Relaxed point defects in TiB4H16Si2F8 (F-43m)

Each is one defect in a periodic cell, named by the atoms that it adds and removes. Nearby atoms may have rearranged, and its site needn't be the most stable one. Unless it was free, the lattice is the bulk crystal's, which may come from another functional.

One B vacancy (B15F32H64Si8Ti4, net moment 1 μB), relaxed in r2SCAN+rVV10:
123
Lattice="0 10.932 0 -10.932 0 0 -10.932 10.932 10.932" pbc="T T T"
Si -5.454 0 0
Si 0 5.478 0
H -9.462 1.47 0.127
H -1.242 1.583 0.138
H -9.349 9.69 0.138
Ti -10.74 0.192 0.192
H -1.331 9.601 0.256
F -6.502 0.821 0.821
F -10.111 4.43 0.821
F -11.76 6.368 0.979
F -4.564 10.104 0.979
H -9.717 1.215 1.215
B -6.742 4.189 1.196
B -4.225 6.707 1.156
H -4.047 5.497 1.348
H -5.435 6.885 1.348
H -5.53 4.014 1.371
H -6.918 5.402 1.371
B -12.027 9.837 1.447
H -10.805 1.47 1.47
H -9.462 11.059 1.47
H -10.794 9.69 1.583
H -12.174 11.07 1.583
F -3.709 1.847 1.847
F -1.905 3.651 1.849
F -9.085 7.223 1.847
H -3.518 7.414 1.789
F -7.281 9.027 1.849
H -7.431 3.501 1.871
H -12.652 9.212 2.232
Si -2.807 2.747 2.747
Si -8.185 8.125 2.747
H -9.061 3.501 3.501
H -12.942 7.343 3.496
H -3.589 8.922 3.496
H -7.431 12.803 3.501
F -3.709 3.648 3.648
F -7.284 7.223 3.648
F -9.083 9.027 3.651
F -12.837 12.781 3.651
H -10.95 4.017 4.017
H -9.561 5.402 4.014
H -12.402 5.459 4.012
H -11.036 6.864 4.019
H -5.473 9.462 4.012
H -4.068 10.828 4.019
H -6.915 10.914 4.017
H -5.53 12.303 4.014
B -9.736 4.189 4.189
B -12.249 6.677 4.182
B -4.255 9.615 4.182
B -6.742 12.128 4.189
F -10.111 11.753 4.43
F -6.381 4.551 4.551
F -4.576 6.356 4.555
F -11.9 9.964 4.728
Ti -11.004 5.441 5.441
H -12.432 6.844 5.398
H -15.02 9.432 5.398
Ti -5.491 10.86 5.441
H -6.918 12.303 5.402
H -9.561 14.946 5.402
Si -5.479 5.453 5.453
H -9.584 6.885 5.497
H -6.919 9.462 5.459
Si -10.932 10.932 5.478
H -14.979 12.28 5.497
H -12.402 14.944 5.459
F -6.377 6.356 6.356
F -9.953 10.104 6.368
F -11.76 11.911 6.368
F -15.508 15.487 6.356
B -9.776 6.707 6.707
B -6.75 9.615 6.677
B -15.157 12.088 6.707
B -12.249 15.114 6.677
H -16.466 9.432 6.844
H -12.432 16.33 6.844
H -11 6.852 6.852
H -6.913 10.828 6.864
H -15.012 10.864 6.852
H -16.367 12.28 6.885
H -11.036 14.951 6.864
H -9.584 16.429 6.885
F -9.085 12.779 7.223
F -7.284 14.58 7.223
H -7.436 8.922 7.343
H -12.942 14.428 7.343
F -14.456 7.408 7.408
H -9.143 7.414 7.414
F -12.654 9.21 7.407
H -14.45 12.721 7.414
Si -8.185 13.679 8.125
Si -13.554 8.31 8.31
H -14.521 14.428 8.922
H -18.367 18.275 8.922
F -18.213 12.781 9.027
F -9.083 14.583 9.027
H -19.632 9.212 9.212
F -14.457 9.21 9.21
H -12.652 13.164 9.212
F -12.654 18.339 9.21
H -15.02 16.33 9.432
H -16.466 17.776 9.432
H -16.405 14.944 9.462
H -17.851 16.391 9.462
H -10.676 9.601 9.601
H -12.263 11.188 9.601
B -15.187 15.114 9.615
B -17.682 17.609 9.615
H -20.281 11.07 9.69
H -10.794 12.515 9.69
B -20.417 9.837 9.837
B -12.027 12.379 9.837
F -17.136 9.964 9.964
F -11.9 15.66 9.964
F -15.496 11.911 10.104
F -20.885 17.3 10.104
H -15 14.951 10.828
H -17.845 17.796 10.828
H -17.847 14.949 10.914
Ti -16.423 16.373 10.86
H -15.012 17.784 10.864
